Relaxed structures: Fd-3m LiGa(110) on Fm-3m Cu(110)

1 cell of LiGa(110) on 3 of Cu(110), with [1-10] along [1-1-2]; the film is strained by +0.7% and +0.7% in the plane and −0.1% along its normal. The learned potential PET-MAD placed the film on the substrate, for up to three pairs of terminations. DFT then relaxed up to 6 Å on each side of the interface, with the rest of the substrate held and the rest of the film rigid, and the same atoms of each slab alone.

The interface (30 Cu, 12 Ga and 12 Li atoms), relaxed in r2SCAN+rVV10:
54
Lattice="2.5239 3.5694 0 -5.0479 3.5694 0 0 0 38.4" pbc="T T F"
Cu -1.258 1.783 7.125
Cu -3.782 5.352 7.125
Cu -1.258 5.352 7.125
Cu -5.044 3.568 8.26
Cu -2.52 3.568 8.26
Cu 0.004 3.568 8.26
Cu -1.257 1.785 9.557
Cu -3.781 5.354 9.557
Cu -1.257 5.354 9.557
Cu -5.046 3.569 10.792
Cu -2.523 3.569 10.792
Cu 0.001 3.569 10.792
Cu -1.262 1.785 12.03
Cu 1.262 1.785 12.03
Cu -1.262 5.354 12.03
Cu -2.526 3.569 13.294
Cu -0.002 3.573 13.285
Cu -2.525 7.135 13.285
Cu -1.262 1.784 14.529
Cu 1.257 1.786 14.529
Cu -1.265 5.354 14.544
Cu -0.002 0.007 15.773
Cu -2.528 3.569 15.8
Cu -0.005 3.563 15.773
Cu -1.278 1.762 17.047
Cu 1.272 1.809 17.046
Cu -1.266 5.354 17.059
Cu 0.028 0.04 18.238
Cu -0.034 3.531 18.239
Cu -2.527 3.568 18.27
Li 1.322 2.058 19.839
Li -1.324 1.503 19.852
Ga -3.811 3.065 20.333
Ga -1.245 4.073 20.332
Ga -0.039 0.483 22.401
Li -2.47 2.187 22.373
Ga 0.034 3.089 22.399
Li -2.584 4.957 22.37
Li -1.269 1.341 24.599
Li 1.259 2.227 24.596
Ga -3.783 3.118 24.599
Ga -1.274 4.02 24.598
Ga 0.003 0.441 26.806
Li -2.535 2.237 26.812
Ga -0.011 3.129 26.805
Li -2.52 4.905 26.812
Li -1.291 1.359 28.964
Li 1.285 2.215 28.96
Ga -3.774 3.111 29.027
Ga -1.287 4.028 29.028
Ga -0.067 0.498 31.143
Ga 0.062 3.085 31.136
Li -2.417 2.163 31.392
Li -2.634 4.991 31.393

The strained slab of Fd-3m LiGa(110) alone (12 Ga and 12 Li atoms), relaxed in r2SCAN+rVV10:
24
Lattice="2.5239 3.5694 0 -5.0479 3.5694 0 0 0 25.6" pbc="T T F"
Li -1.39 1.429 6.981
Li 1.388 2.142 6.979
Ga -3.716 3.074 7.351
Ga -1.334 4.066 7.35
Ga -0.028 0.465 9.407
Ga 0.025 3.104 9.406
Li -2.488 2.204 9.504
Li -2.564 4.934 9.502
Li -1.251 1.328 11.674
Li 1.247 2.239 11.672
Ga -3.792 3.125 11.688
Ga -1.26 4.012 11.688
Ga 0.004 0.439 13.89
Li -2.534 2.234 13.896
Ga -0.01 3.126 13.89
Li -2.519 4.902 13.896
Li -1.29 1.356 16.048
Li 1.286 2.212 16.045
Ga -3.773 3.108 16.112
Ga -1.286 4.025 16.112
Ga -0.066 0.496 18.228
Ga 0.063 3.082 18.22
Li -2.416 2.16 18.476
Li -2.633 4.988 18.478
